Relaxed structures from a DFT study of interstitial H near the interface of amorphous SiO2 on amorphous InGaZnO4

They can include metastable forms and reference structures, such as a clean host or a free molecule. Learned potentials proposed many of the starting structures, and made any amorphous part.

A periodic cell (Ga20HIn20O150Si35Zn20, charge +1), relaxed in HSE06:
246
Lattice="11 0 0 0 11 0 0 0 26.3236" pbc="T T T"
O 7.568 9.94 0.093
Si 9.249 10.066 0.067
O 9.671 0.525 0.447
O 6.683 1.901 0.417
O 4.625 3.765 0.533
Zn 0.43 5.745 0.547
O 1.492 7.509 0.516
Zn 8.82 2.161 0.616
Ga 6.265 0.157 0.711
O 2.171 2.481 0.696
O 2.144 10.395 0.791
In 5.37 5.787 0.892
O 9.503 6.015 0.901
O 9.921 9.027 1.16
O 6.572 7.551 1.262
In 8.694 7.489 1.944
Ga 0.731 8.717 1.881
Zn 2.994 3.845 1.968
In 1.95 0.977 2.166
O 9.046 3.211 2.215
O 1.04 4.72 2.175
H 3.135 8.863 2.198
O 6.241 10.704 2.474
O 4.359 5.365 2.669
Zn 5.958 8.774 2.701
O 2.604 8.339 2.813
Ga 10.712 3.557 2.858
O 10.828 7.431 3.063
O 0.752 10.174 3.132
O 0.438 1.932 3.247
O 5.989 2.735 3.219
O 3.507 10.871 3.198
O 3.125 2.517 3.426
Zn 7.858 2.474 3.507
O 8.075 8.538 3.635
Ga 5.58 4.428 3.791
Zn 3.714 6.928 3.759
O 7.051 5.539 3.94
Zn 0.778 5.879 3.912
In 5.031 1.033 3.956
Zn 7.557 10.366 4.042
Ga 2.3 9.899 4.154
O 5.207 8.03 4.286
O 8.618 0.893 4.365
O 10.413 4.464 4.504
In 10.707 0.628 4.689
In 9.926 8.177 4.8
O 2.421 6.123 4.904
Zn 6.813 7.22 5.093
Ga 2.638 2.192 5.175
O 6.089 10.737 5.238
O 1.814 0.525 5.375
In 8.491 4.886 5.364
O 4.796 4.573 5.453
O 7.338 3.154 5.613
O 2.734 8.975 5.649
O 10.586 9.832 5.716
O 8.627 6.911 5.819
O 4.333 1.843 5.868
Zn 5.001 9.247 5.978
O 0.21 7.009 6.062
O 1.929 3.548 6.243
Ga 3.184 4.977 6.278
O 10.229 1.855 6.368
Zn 10.951 3.66 6.404
In 8.073 1.349 6.485
Ga 1.916 7.528 6.489
Ga 5.678 3.517 6.749
O 6.251 7.928 6.993
O 9.498 4.783 7.281
In 2.048 10.473 7.267
O 3.02 6.382 7.422
O 8.226 10.495 7.376
Ga 10.053 6.62 7.5
Ga 4.543 0.955 7.62
O 6.173 1.823 7.625
Zn 10.089 9.817 7.613
O 4.257 10.136 7.589
O 6.626 4.911 7.677
O 4.039 3.891 7.897
Ga 7.548 8.874 7.902
O 2.775 1.28 8.112
O 1.596 8.606 8.113
O 9.238 8.12 8.223
Zn 10.437 1.66 8.426
Zn 5.734 6.619 8.446
O 8.544 2.247 8.476
Ga 2.442 3.025 8.461
O 0.362 10.966 8.473
Ga 7.983 4.04 8.629
O 0.605 3.282 8.736
O 0.401 6.165 8.764
Ga 6.769 1.501 9.45
In 2.311 6.991 9.385
O 4.362 7.655 9.504
O 6.872 9.166 9.598
O 5.013 0.725 9.688
Ga 10.807 4.701 9.664
Zn 4.84 4.098 9.844
In 4.764 9.63 9.754
O 6.639 3.324 9.935
O 8.972 4.929 9.921
Zn 0.928 9.682 10.039
O 3.135 3.021 10.253
O 6.309 6.156 10.439
O 3.51 5.567 10.557
O 7.663 0.741 10.845
O 2.856 10.142 10.755
In 8.349 9.714 10.945
O 10.298 10.391 10.862
In 3.164 1.136 11.037
O 1.391 8.011 11.074
Ga 7.952 5.857 11.226
O 0.548 4.993 11.325
Ga 4.785 6.744 11.331
O 9.783 2.527 11.44
Zn 2.381 4.298 11.521
O 8.985 7.3 11.678
In 7.759 2.656 11.848
Ga 10.593 0.92 11.889
O 1.294 1.607 12.004
O 4.761 8.509 12.055
O 5.728 2.508 12.346
In 0.141 6.93 12.353
Zn 10.581 3.862 12.623
O 7.61 4.645 12.571
In 2.705 8.929 12.748
O 7.581 9.499 12.848
O 3.62 1.153 13.092
O 4.576 5.728 13.071
O 9.932 0.054 13.438
O 2.203 6.875 13.375
Si 5.136 1.559 13.55
O 2.469 4.188 13.452
Ga 5.757 9.212 13.542
Zn 8.517 7.907 13.555
O 5.938 0.149 13.671
O 10.248 5.52 13.65
O 10.412 8.397 13.708
Zn 7.913 0.2 13.836
O 1.371 10.142 13.758
In 5.977 4.249 13.896
Si 3.127 5.638 13.895
In 1.922 2.088 14.014
O 8.241 2.108 14.011
O 10.869 2.702 14.146
Si 10.843 9.886 14.166
O 6.652 7.78 14.414
O 4.08 9.236 14.515
O 5.146 2.569 14.779
Si 9.48 2.566 14.978
Si 9.763 5.471 15.192
O 8.657 6.661 15.407
O 9.096 4.043 15.529
O 6.363 5.325 15.527
O 3.421 5.652 15.481
Si 7.01 6.75 15.63
O 10.367 10.036 15.725
O 2.105 2.018 15.981
O 0.034 5.702 16.139
Si 4.052 9.709 16.083
O 9.733 1.564 16.213
O 5.374 10.617 16.271
O 7.891 10.807 16.441
O 2.74 10.525 16.518
Si 9.501 0.03 16.657
Si 3.587 5.13 17.012
O 4.382 3.75 17.072
O 6.661 7.413 17.055
O 4.233 8.472 17.088
Si 6.504 0.206 17.236
Si 2.457 1.008 17.152
O 6.298 1.799 17.407
O 2.088 4.969 17.624
Si 0.576 5.535 17.636
Si 4.944 2.535 17.945
Si 5.263 7.51 17.87
O 3.773 1.426 18.017
O 4.451 6.127 17.955
O 1.247 0.942 18.222
O 9.894 10.8 18.194
O 0.571 7.025 18.272
O 10.583 4.584 18.501
O 6.466 10.534 18.705
Si 10.899 0.742 19.056
O 10.065 2.108 19.3
O 5.726 8.087 19.319
O 5.329 3.094 19.422
O 2.6 8.143 19.596
Si 1.161 7.41 19.707
Si 10.318 3.621 19.768
Si 5.869 9.613 19.881
O 4.354 9.979 20.34
O 0.248 0.058 20.469
O 3.084 3.978 20.454
O 0.166 8.418 20.483
O 1.365 6.056 20.553
O 0.614 3.563 20.715
Si 4.667 3.84 20.669
O 9.091 4.171 20.709
O 5.2 5.36 20.863
Si 3.326 8.854 20.861
Si 1.757 4.601 21.094
O 6.751 9.792 21.214
Si 0.599 9.743 21.317
O 4.028 7.679 21.748
O 2.17 9.616 21.697
O 4.942 3.009 22.027
Si 4.974 6.412 22.061
Si 8.796 3.979 22.284
O 6.457 6.931 22.4
O 7.518 3.041 22.513
O 1.898 4.766 22.69
O 10.81 9.795 22.706
Si 6.746 10.362 22.741
O 6.076 0.83 22.86
O 8.872 8.013 22.883
Si 6.096 2.425 22.979
O 10.122 3.414 23.007
O 8.494 5.397 23.11
O 8.318 10.585 23.104
Si 7.794 6.887 23.248
O 4.347 5.588 23.342
Si 9.423 9.459 23.403
O 6.057 9.341 23.761
Si 2.907 5.051 23.895
O 5.788 2.886 24.508
Si 10.548 3.412 24.569
O 2.952 3.664 24.748
O 0.714 2.328 24.817
O 2.359 6.298 24.796
O 7.473 6.937 24.856
O 9.703 9.415 24.987
O 2.961 0.898 25.085
O 10.882 4.904 25.149
O 2.833 9.059 25.052
O 9.12 3.152 25.333
Si 2.232 2.345 25.4
In 8.672 5.243 25.547
In 6.103 8.496 25.581
Si 2.714 7.573 25.722
Si 3.158 10.461 25.855
Si 5.933 3.213 26.076
O 4.276 7.307 26.239
O 6.858 4.563 26.32
O 4.775 10.315 26.28

A periodic cell (Ga20HIn20O150Si35Zn20, net moment 1 μB), relaxed in HSE06:
246
Lattice="11 0 0 0 11 0 0 0 26.3236" pbc="T T T"
O 6.814 4.605 0.015
Si 9.314 10.042 0.091
O 7.611 9.882 0.172
O 9.663 0.532 0.423
O 6.714 1.903 0.375
O 4.603 3.713 0.53
Zn 0.561 5.729 0.509
O 1.639 7.46 0.471
Zn 8.839 2.169 0.617
Ga 6.32 0.153 0.718
O 2.132 2.482 0.737
In 5.217 5.772 0.834
O 2.137 10.41 0.802
O 9.687 5.927 0.976
O 10.166 9.068 1.107
O 5.885 7.81 1.361
Ga 1.068 8.792 1.841
H 6.717 7.818 1.867
Zn 2.973 3.849 2.026
In 9.074 7.527 2.049
In 1.942 0.99 2.227
O 9.062 3.228 2.201
O 1.098 4.734 2.206
O 6.129 10.806 2.478
O 4.32 5.378 2.67
Zn 4.734 9.293 2.658
O 2.748 8.43 2.824
Ga 10.71 3.617 2.865
O 0.003 7.529 3.114
O 0.82 10.265 3.135
O 6.026 2.835 3.192
O 0.461 2.012 3.305
O 3.595 10.879 3.283
O 3.16 2.486 3.439
Zn 7.889 2.494 3.515
O 8.244 8.588 3.742
Ga 5.588 4.509 3.793
Zn 3.715 6.987 3.774
Zn 0.831 5.917 3.919
Zn 7.47 10.323 3.878
In 5.074 1.174 3.995
O 7.033 5.619 3.979
Ga 2.328 9.826 4.139
O 8.619 0.85 4.28
O 5.179 8.205 4.298
O 10.386 4.54 4.497
In 10.704 0.631 4.678
O 2.452 6.143 4.946
Zn 6.898 7.414 4.891
In 10.009 8.217 4.88
Ga 2.619 2.213 5.193
O 6.199 10.895 5.276
O 1.818 0.565 5.376
In 8.439 4.946 5.405
O 4.781 4.567 5.453
O 7.339 3.156 5.599
O 2.68 9.011 5.709
O 10.683 9.872 5.801
O 4.322 1.893 5.899
O 8.654 6.952 5.886
Zn 5.097 9.317 5.982
O 0.241 7.01 6.123
O 1.904 3.57 6.247
O 10.168 1.868 6.33
Zn 10.912 3.665 6.331
Ga 3.185 4.983 6.299
In 7.977 1.255 6.382
Ga 1.942 7.536 6.533
Ga 5.67 3.506 6.732
O 6.271 7.945 6.979
In 2.009 10.49 7.235
O 9.491 4.775 7.302
O 8.222 10.5 7.447
O 3.04 6.383 7.462
Ga 10.038 6.626 7.518
Ga 4.534 0.968 7.642
O 6.163 1.828 7.62
O 4.277 10.15 7.567
O 6.617 4.894 7.676
Zn 10.081 9.842 7.665
O 4.023 3.891 7.908
Ga 7.566 8.845 7.906
O 2.772 1.271 8.14
O 1.626 8.629 8.184
O 9.259 8.132 8.29
Zn 10.405 1.673 8.358
Zn 5.717 6.62 8.391
O 0.366 0.001 8.489
O 8.517 2.219 8.455
Ga 2.43 3.02 8.474
Ga 7.989 4.017 8.607
O 0.601 3.265 8.754
O 0.391 6.169 8.795
Ga 6.821 1.477 9.415
In 2.312 6.975 9.41
O 4.375 7.639 9.513
O 6.866 9.126 9.602
O 5.039 0.713 9.685
Ga 10.804 4.685 9.661
In 4.766 9.621 9.705
Zn 4.856 4.091 9.83
O 6.647 3.298 9.938
O 8.969 4.888 9.93
Zn 0.956 9.657 10.005
O 3.148 3.009 10.264
O 6.303 6.115 10.433
O 3.505 5.557 10.572
O 7.679 0.713 10.847
O 2.88 10.12 10.759
In 8.361 9.675 10.912
O 10.316 10.335 10.86
In 3.183 1.116 11.022
O 1.402 7.996 11.102
Ga 7.946 5.827 11.217
O 0.55 4.967 11.33
Ga 4.793 6.73 11.32
O 9.787 2.496 11.443
Zn 2.385 4.278 11.526
O 8.986 7.264 11.677
In 7.759 2.648 11.818
Ga 10.601 0.883 11.853
O 1.302 1.569 11.997
O 4.756 8.47 12.081
In 0.14 6.901 12.348
O 5.739 2.486 12.36
Zn 10.585 3.828 12.618
O 7.612 4.624 12.576
In 2.705 8.903 12.739
O 7.575 9.468 12.817
O 3.628 1.13 13.089
O 4.577 5.697 13.08
O 9.944 0.031 13.42
O 2.2 6.846 13.389
O 2.47 4.158 13.46
Zn 8.513 7.887 13.539
Ga 5.757 9.189 13.541
Si 5.141 1.533 13.556
O 10.243 5.488 13.647
O 5.943 0.121 13.675
Zn 7.923 0.187 13.74
O 10.407 8.37 13.703
O 1.377 10.11 13.773
In 5.976 4.221 13.889
Si 3.128 5.611 13.898
In 1.922 2.052 14.001
O 8.244 2.082 14
O 10.875 2.679 14.153
Si 10.842 9.859 14.155
O 6.668 7.773 14.428
O 4.08 9.219 14.527
O 5.151 2.539 14.789
Si 9.48 2.534 14.971
Si 9.761 5.437 15.185
O 8.662 6.628 15.416
O 9.095 4.01 15.529
O 6.36 5.305 15.52
O 3.415 5.634 15.488
Si 7.016 6.726 15.631
O 10.35 10.006 15.711
O 2.116 1.989 15.972
O 0.038 5.669 16.128
Si 4.052 9.692 16.09
O 9.726 1.532 16.209
O 5.364 10.613 16.279
O 2.739 10.5 16.545
O 7.885 10.773 16.475
Si 9.494 10.997 16.651
Si 3.583 5.113 17.015
O 4.38 3.734 17.072
O 6.666 7.379 17.063
O 4.243 8.457 17.098
Si 6.498 0.191 17.244
Si 2.46 0.993 17.156
O 6.301 1.786 17.413
O 2.084 4.95 17.632
Si 0.566 5.499 17.627
Si 4.948 2.524 17.945
Si 5.269 7.487 17.874
O 3.772 1.418 18.026
O 4.447 6.109 17.962
O 1.246 0.948 18.225
O 9.915 10.758 18.181
O 0.543 6.983 18.277
O 10.569 4.538 18.475
O 6.441 10.525 18.715
Si 10.895 0.718 19.047
O 10.027 2.067 19.288
O 5.732 8.066 19.324
O 5.344 3.094 19.417
O 2.577 8.081 19.605
Si 10.308 3.579 19.748
Si 1.128 7.367 19.715
Si 5.847 9.596 19.882
O 4.321 9.941 20.322
O 3.109 4.026 20.411
O 0.248 0.034 20.459
O 0.141 8.394 20.474
O 0.64 3.487 20.641
O 1.303 6.017 20.575
Si 4.685 3.853 20.659
O 9.114 4.16 20.706
O 5.256 5.359 20.868
Si 3.306 8.811 20.857
Si 1.745 4.552 21.06
O 6.718 9.791 21.218
Si 0.582 9.716 21.31
O 4.024 7.651 21.747
O 2.152 9.575 21.691
O 4.926 3.006 22.013
Si 4.967 6.385 22.081
Si 8.797 3.989 22.284
O 7.503 3.064 22.489
O 6.415 6.921 22.512
O 1.86 4.63 22.658
O 10.794 9.774 22.696
Si 6.743 10.386 22.736
O 6.077 0.854 22.85
O 8.832 8.02 22.882
Si 6.089 2.449 22.974
O 10.112 3.398 23.003
O 8.5 5.405 23.093
O 8.32 10.602 23.07
O 4.286 5.521 23.295
Si 7.794 6.872 23.298
Si 9.402 9.459 23.396
O 6.056 9.391 23.776
Si 2.831 5.046 23.854
O 5.783 2.92 24.498
Si 10.542 3.43 24.567
O 2.242 6.386 24.578
O 0.69 2.324 24.834
O 2.88 3.732 24.817
O 7.516 6.946 24.917
O 2.835 9.11 25.023
O 9.68 9.415 24.972
O 2.957 0.936 25.118
O 10.921 4.909 25.121
O 9.112 3.199 25.344
Si 2.198 2.37 25.443
Si 2.729 7.571 25.568
In 6.079 8.516 25.573
In 8.695 5.268 25.685
O 4.3 7.177 25.89
Si 3.158 10.487 25.864
Si 5.935 3.218 26.078
O 4.769 10.333 26.308

A periodic cell (Ga20HIn20O150Si35Zn20, charge -1), relaxed in HSE06:
246
Lattice="11 0 0 0 11 0 0 0 26.3236" pbc="T T T"
Si 9.291 10.065 0.078
O 7.613 9.977 0.171
O 9.758 0.534 0.371
O 6.744 1.926 0.411
Zn 8.88 2.158 0.547
Zn 0.481 5.802 0.521
O 1.59 7.508 0.517
O 4.637 3.749 0.567
Ga 6.282 0.185 0.709
O 2.117 2.517 0.718
O 2.247 10.493 0.825
In 5.367 5.851 0.94
O 9.589 6.016 0.959
O 6.797 7.353 1.001
O 9.969 9.026 1.151
H 4.463 7.995 1.921
Zn 3.02 3.847 1.967
In 8.661 7.512 1.954
Ga 0.748 8.671 1.975
In 1.906 0.985 2.203
O 9.104 3.212 2.151
O 1.082 4.781 2.189
O 6.075 10.859 2.487
O 4.31 5.367 2.687
Zn 4.772 9.322 2.713
Ga 10.72 3.659 2.866
O 10.645 7.417 3.08
O 2.151 8.233 3.144
O 0.675 10.34 3.089
O 5.993 2.822 3.234
O 0.505 2.084 3.366
O 3.161 2.426 3.4
Zn 7.851 2.479 3.374
O 3.534 10.748 3.379
Zn 3.664 7.077 3.631
O 8.075 8.545 3.682
Ga 5.554 4.502 3.811
Zn 0.841 6.029 3.837
O 7.014 5.615 3.926
Zn 7.418 10.32 3.864
In 4.999 1.151 4.006
O 8.551 0.875 4.212
Ga 2.15 9.805 4.175
O 10.356 4.566 4.493
O 5.092 8.216 4.455
In 10.622 0.654 4.625
In 9.852 8.177 4.84
O 2.432 6.164 4.944
Zn 6.786 7.386 4.91
Ga 2.52 2.183 5.141
O 6.204 10.928 5.303
O 1.691 0.556 5.4
In 8.423 4.943 5.367
O 4.755 4.561 5.471
O 7.285 3.205 5.653
O 10.455 9.88 5.707
O 2.575 9.064 5.786
O 4.203 1.833 5.889
O 8.538 6.942 5.889
Zn 5.051 9.336 6.04
O 0.163 7.063 6.127
O 1.862 3.556 6.226
In 7.889 1.258 6.331
O 10.075 1.892 6.292
Zn 10.871 3.675 6.287
Ga 3.135 4.984 6.266
Ga 1.898 7.515 6.482
Ga 5.662 3.561 6.768
O 6.237 7.977 7.056
O 9.454 4.798 7.304
In 1.982 10.499 7.274
O 2.951 6.362 7.463
Ga 10.006 6.644 7.534
O 8.15 10.57 7.527
Ga 4.482 0.997 7.627
O 6.1 1.864 7.619
Zn 10.023 9.871 7.599
O 4.256 10.173 7.605
O 6.57 4.932 7.742
O 3.981 3.887 7.905
Ga 7.533 8.887 7.944
O 2.736 1.262 8.213
O 1.583 8.644 8.245
Zn 10.345 1.687 8.305
O 9.228 8.163 8.28
O 0.296 0.017 8.449
Zn 5.733 6.651 8.445
O 8.47 2.245 8.458
Ga 2.39 3.026 8.468
Ga 7.976 4.043 8.603
O 0.564 3.268 8.747
O 0.345 6.188 8.822
Ga 6.807 1.494 9.399
In 2.296 6.978 9.403
O 4.355 7.649 9.531
O 5.034 0.725 9.712
Ga 10.787 4.685 9.666
O 6.85 9.13 9.654
In 4.752 9.635 9.716
Zn 4.827 4.087 9.813
O 6.621 3.311 9.952
O 8.954 4.877 9.953
Zn 0.924 9.623 9.976
O 3.12 3.023 10.265
O 6.318 6.157 10.466
O 3.509 5.561 10.58
O 7.675 0.739 10.843
O 2.866 10.122 10.772
In 8.359 9.72 10.91
O 10.326 10.335 10.871
In 3.176 1.121 11.001
O 1.408 7.986 11.125
Ga 7.951 5.834 11.238
O 0.547 4.96 11.335
Ga 4.789 6.739 11.327
O 9.79 2.493 11.462
Zn 2.385 4.288 11.536
O 9.011 7.253 11.697
In 7.759 2.667 11.8
Ga 10.614 0.885 11.857
O 1.308 1.576 12.008
O 4.762 8.477 12.091
O 5.755 2.502 12.387
In 0.148 6.892 12.357
Zn 10.595 3.82 12.63
O 7.625 4.628 12.595
In 2.709 8.909 12.727
O 7.591 9.485 12.823
O 3.639 1.135 13.078
O 4.589 5.7 13.091
O 9.958 0.033 13.428
O 2.213 6.849 13.41
O 2.481 4.162 13.473
Zn 8.533 7.901 13.535
Ga 5.776 9.19 13.537
Si 5.145 1.536 13.563
O 5.953 0.128 13.685
Zn 7.934 0.205 13.746
O 10.267 5.479 13.665
O 10.425 8.371 13.714
O 1.395 10.115 13.78
In 5.983 4.217 13.898
Si 3.143 5.614 13.909
In 1.941 2.051 14.006
O 8.26 2.092 14.025
O 10.895 2.678 14.171
Si 10.86 9.861 14.158
O 6.699 7.772 14.428
O 4.112 9.209 14.53
O 5.138 2.538 14.802
Si 9.501 2.533 14.99
Si 9.79 5.436 15.203
O 8.69 6.625 15.433
O 6.383 5.306 15.525
O 3.445 5.63 15.499
O 9.128 4.009 15.561
Si 7.045 6.724 15.632
O 10.378 10.004 15.716
O 2.127 1.976 15.981
O 0.072 5.679 16.137
Si 4.091 9.679 16.089
O 9.753 1.527 16.227
O 5.401 10.601 16.293
O 2.774 10.487 16.526
O 7.915 10.77 16.487
Si 9.523 10.99 16.66
Si 3.618 5.118 17.027
Si 2.496 0.971 17.148
O 4.404 3.733 17.093
O 6.7 7.382 17.063
O 4.274 8.448 17.102
Si 6.53 0.189 17.256
O 6.33 1.785 17.417
O 2.12 4.972 17.647
Si 0.599 5.51 17.637
Si 5.307 7.489 17.881
O 3.808 1.401 18.014
Si 4.974 2.516 17.955
O 4.491 6.108 17.971
O 1.303 0.881 18.234
O 9.951 10.727 18.184
O 0.55 6.993 18.291
O 10.615 4.527 18.471
O 6.482 10.531 18.731
Si 10.946 0.675 19.046
O 10.115 2.043 19.249
O 5.772 8.073 19.326
O 5.353 3.066 19.436
O 2.59 8.115 19.586
Si 10.351 3.551 19.73
Si 1.156 7.375 19.723
Si 5.883 9.601 19.897
O 4.351 9.95 20.308
O 3.112 3.966 20.449
O 0.274 0.013 20.472
O 0.175 8.381 20.518
O 9.091 4.047 20.629
O 1.37 6.016 20.552
O 0.646 3.515 20.68
Si 4.694 3.819 20.684
Si 3.335 8.822 20.845
O 5.243 5.333 20.864
Si 1.773 4.561 21.094
O 6.737 9.794 21.238
Si 0.62 9.711 21.344
O 4.042 7.648 21.714
O 2.196 9.585 21.697
O 4.952 2.979 22.035
Si 5.001 6.394 22.059
Si 8.809 3.957 22.22
O 6.464 6.957 22.383
O 7.523 3.04 22.515
O 1.903 4.715 22.684
O 10.855 9.795 22.739
O 8.89 8.056 22.771
Si 6.789 10.367 22.769
O 6.096 0.824 22.889
O 8.553 5.434 22.856
Si 6.109 2.422 23.009
O 10.133 3.419 22.966
O 8.374 10.625 23.049
Si 7.864 6.876 23.142
O 4.341 5.567 23.309
Si 9.435 9.464 23.387
O 6.173 9.336 23.812
Si 2.889 5.096 23.894
O 5.783 2.887 24.524
Si 10.551 3.48 24.535
O 2.318 6.404 24.674
O 7.615 6.889 24.743
O 0.715 2.392 24.798
O 2.931 3.751 24.808
O 9.649 9.381 24.974
O 2.967 0.971 25.081
O 10.887 4.967 25.105
O 2.85 9.128 25.071
O 9.124 3.217 25.297
Si 2.218 2.4 25.425
In 6.219 8.434 25.615
In 8.673 5.295 25.654
Si 2.766 7.61 25.679
Si 3.207 10.532 25.863
O 4.349 7.228 26.002
Si 5.947 3.231 26.099
O 4.827 10.392 26.214
O 6.85 4.576 26.317

A periodic cell (Ga20HIn20O150Si35Zn20, charge -1), relaxed in HSE06:
246
Lattice="11 0 0 0 11 0 0 0 26.3236" pbc="T T T"
Si 9.391 10.025 0.035
O 10.092 0.424 0.185
O 5.66 1.754 0.228
O 7.698 10.097 0.16
O 4.381 4.101 0.325
O 6.807 4.328 0.296
O 4.498 10.018 0.279
Zn 9.325 2.04 0.593
O 2.079 2.412 0.649
Zn 0.377 5.77 0.597
O 1.528 7.394 0.564
O 1.898 10.289 0.814
Ga 6.705 0.496 0.945
In 5.429 5.868 0.936
O 9.486 6.007 1.077
O 6.654 7.545 1.12
O 9.997 9.026 1.177
H 7.935 1.381 1.508
Zn 3.028 3.903 1.842
In 8.622 7.615 1.909
Ga 0.943 8.766 1.877
In 1.896 0.973 2.147
O 9.358 3.226 2.099
O 1.167 4.776 2.195
Zn 4.504 9.5 2.356
O 6.065 10.8 2.5
O 4.429 5.457 2.714
O 2.715 8.496 2.829
Ga 10.874 3.661 2.954
Zn 7.983 2.391 3.148
O 10.997 7.531 3.096
O 6.143 2.887 3.191
O 0.73 10.304 3.16
O 3.243 2.58 3.294
O 3.482 10.982 3.257
O 0.65 2.083 3.488
Zn 3.771 7.076 3.735
O 8.208 8.597 3.687
Ga 5.645 4.541 3.812
In 5.049 1.252 3.89
O 7.106 5.661 3.92
Zn 0.901 6.003 3.879
Zn 7.378 10.316 3.903
Ga 2.269 9.877 4.144
O 8.6 0.871 4.219
O 5.206 8.323 4.193
O 10.438 4.596 4.522
In 10.671 0.629 4.692
Zn 6.861 7.434 4.846
In 9.998 8.205 4.791
O 2.498 6.226 4.932
Ga 2.498 2.255 4.976
O 6.163 0.017 5.29
O 1.795 0.572 5.38
In 8.483 4.963 5.355
O 4.831 4.655 5.471
O 4.222 1.946 5.735
O 7.298 3.271 5.727
O 2.679 9.05 5.704
O 10.64 9.852 5.766
O 8.649 6.979 5.853
Zn 5.063 9.34 5.894
O 1.896 3.606 6.12
O 0.239 7.052 6.117
In 7.908 1.324 6.321
O 10.121 1.915 6.297
Ga 3.179 4.996 6.255
Zn 10.93 3.696 6.359
Ga 1.949 7.554 6.5
Ga 5.693 3.627 6.782
O 6.252 7.98 6.917
In 1.99 10.519 7.231
Ga 4.49 1.006 7.329
O 9.474 4.818 7.306
O 8.209 10.546 7.358
O 3.002 6.381 7.453
Ga 10.028 6.673 7.495
O 4.313 10.195 7.515
O 6.058 1.876 7.637
Zn 10.061 9.874 7.62
O 6.579 4.979 7.793
Ga 7.551 8.897 7.821
O 3.989 3.913 7.874
O 2.823 1.269 8.114
O 1.647 8.666 8.193
Zn 10.343 1.693 8.315
O 9.233 8.175 8.264
O 8.46 2.241 8.424
Zn 5.745 6.705 8.414
O 0.337 0.042 8.454
Ga 2.442 3 8.47
Ga 7.992 4.045 8.598
O 0.605 3.292 8.679
O 0.366 6.215 8.803
Ga 6.728 1.5 9.426
In 2.321 6.983 9.392
O 4.381 7.676 9.509
O 6.86 9.163 9.524
Ga 10.819 4.7 9.635
In 4.749 9.668 9.637
Zn 4.847 4.123 9.789
O 5.051 0.694 9.867
O 6.627 3.322 9.949
O 8.985 4.851 9.952
Zn 0.975 9.654 9.984
O 3.147 3.014 10.252
O 6.349 6.195 10.465
O 3.545 5.572 10.562
O 7.719 0.749 10.799
In 8.362 9.714 10.816
O 2.86 10.124 10.759
O 10.337 10.328 10.834
In 3.253 1.116 11.04
O 1.426 7.979 11.098
Ga 7.977 5.83 11.222
O 0.583 4.949 11.307
Ga 4.819 6.75 11.329
O 9.834 2.482 11.432
Zn 2.423 4.289 11.523
O 9.047 7.241 11.664
Ga 10.651 0.871 11.83
In 7.799 2.67 11.778
O 1.349 1.554 12.006
O 4.763 8.467 12.11
In 0.166 6.879 12.334
O 5.797 2.482 12.39
Zn 10.633 3.807 12.61
O 7.647 4.625 12.578
In 2.723 8.902 12.723
O 7.582 9.469 12.723
O 3.679 1.133 13.118
O 4.612 5.693 13.081
O 9.983 0.015 13.392
O 2.231 6.84 13.387
O 2.506 4.158 13.462
Zn 8.546 7.918 13.481
Ga 5.79 9.192 13.54
Zn 7.966 0.192 13.621
Si 5.195 1.532 13.582
O 10.278 5.463 13.638
O 5.994 0.115 13.707
O 10.436 8.355 13.688
O 1.407 10.091 13.791
In 6.022 4.222 13.896
Si 3.165 5.612 13.9
In 1.96 2.045 14.007
O 8.287 2.068 13.973
Si 10.864 9.843 14.145
O 10.913 2.659 14.156
O 6.771 7.825 14.448
O 4.138 9.211 14.552
O 5.207 2.542 14.814
Si 9.511 2.505 14.962
Si 9.805 5.408 15.18
O 8.726 6.606 15.45
O 9.124 3.984 15.52
O 6.388 5.352 15.505
O 3.459 5.649 15.49
Si 7.088 6.75 15.644
O 10.333 9.977 15.686
O 2.132 1.973 15.982
O 0.106 5.609 16.101
Si 4.11 9.686 16.111
O 9.737 1.494 16.199
O 5.405 10.622 16.331
O 2.785 10.488 16.542
O 7.909 10.74 16.602
Si 9.515 10.963 16.665
Si 3.648 5.133 17.016
O 4.427 3.743 17.055
O 6.73 7.397 17.08
O 4.298 8.458 17.13
Si 2.509 0.976 17.156
Si 6.519 0.193 17.327
O 6.346 1.796 17.459
O 2.155 4.981 17.644
Si 0.615 5.459 17.61
Si 4.981 2.541 17.949
Si 5.337 7.499 17.903
O 3.818 1.423 18.012
O 4.528 6.11 17.969
O 10.015 10.685 18.165
O 1.328 0.9 18.254
O 0.501 6.935 18.27
O 10.657 4.443 18.43
O 6.4 10.563 18.815
Si 10.967 0.65 19.046
O 10.098 1.994 19.247
O 5.319 3.127 19.421
O 5.78 8.08 19.36
O 2.518 8.024 19.61
Si 10.371 3.503 19.709
Si 1.061 7.325 19.718
Si 5.803 9.603 19.962
O 4.246 9.877 20.333
O 3.11 4.089 20.497
O 0.073 8.364 20.457
O 0.283 10.99 20.474
O 9.125 4.046 20.594
O 1.208 5.982 20.591
O 0.668 3.439 20.661
Si 4.686 3.852 20.695
O 5.311 5.33 20.931
Si 3.247 8.735 20.873
Si 1.713 4.554 21.123
Si 0.535 9.656 21.329
O 6.592 9.834 21.344
O 3.964 7.57 21.744
O 2.094 9.471 21.732
O 4.921 2.934 21.998
Si 4.943 6.347 22.135
Si 8.768 3.928 22.167
O 7.517 2.943 22.377
O 6.331 6.964 22.614
O 1.79 4.687 22.722
O 10.71 9.732 22.686
O 8.416 5.367 22.804
O 8.758 7.957 22.863
Si 6.673 10.385 22.884
Si 6.098 2.47 22.997
O 10.075 3.417 22.97
O 6.046 0.867 23.061
O 8.267 10.539 23.171
O 4.247 5.455 23.313
Si 7.767 6.761 23.29
Si 9.339 9.363 23.412
Si 2.848 4.888 23.915
O 5.989 9.387 23.928
O 5.869 3.196 24.427
Si 10.463 3.395 24.539
O 2.92 3.417 24.621
O 0.619 2.288 24.771
O 2.326 6.097 24.873
O 7.575 6.683 24.895
O 9.651 9.226 24.979
O 2.811 0.696 25.125
O 2.672 8.913 25.05
O 10.76 4.848 25.222
O 9.046 3.049 25.31
Si 2.132 2.182 25.361
Si 2.704 7.424 25.738
In 8.582 5.093 25.831
In 6.031 8.651 25.779
Si 2.999 10.266 25.93
Si 5.659 3.265 26.042
O 4.273 7.244 26.178
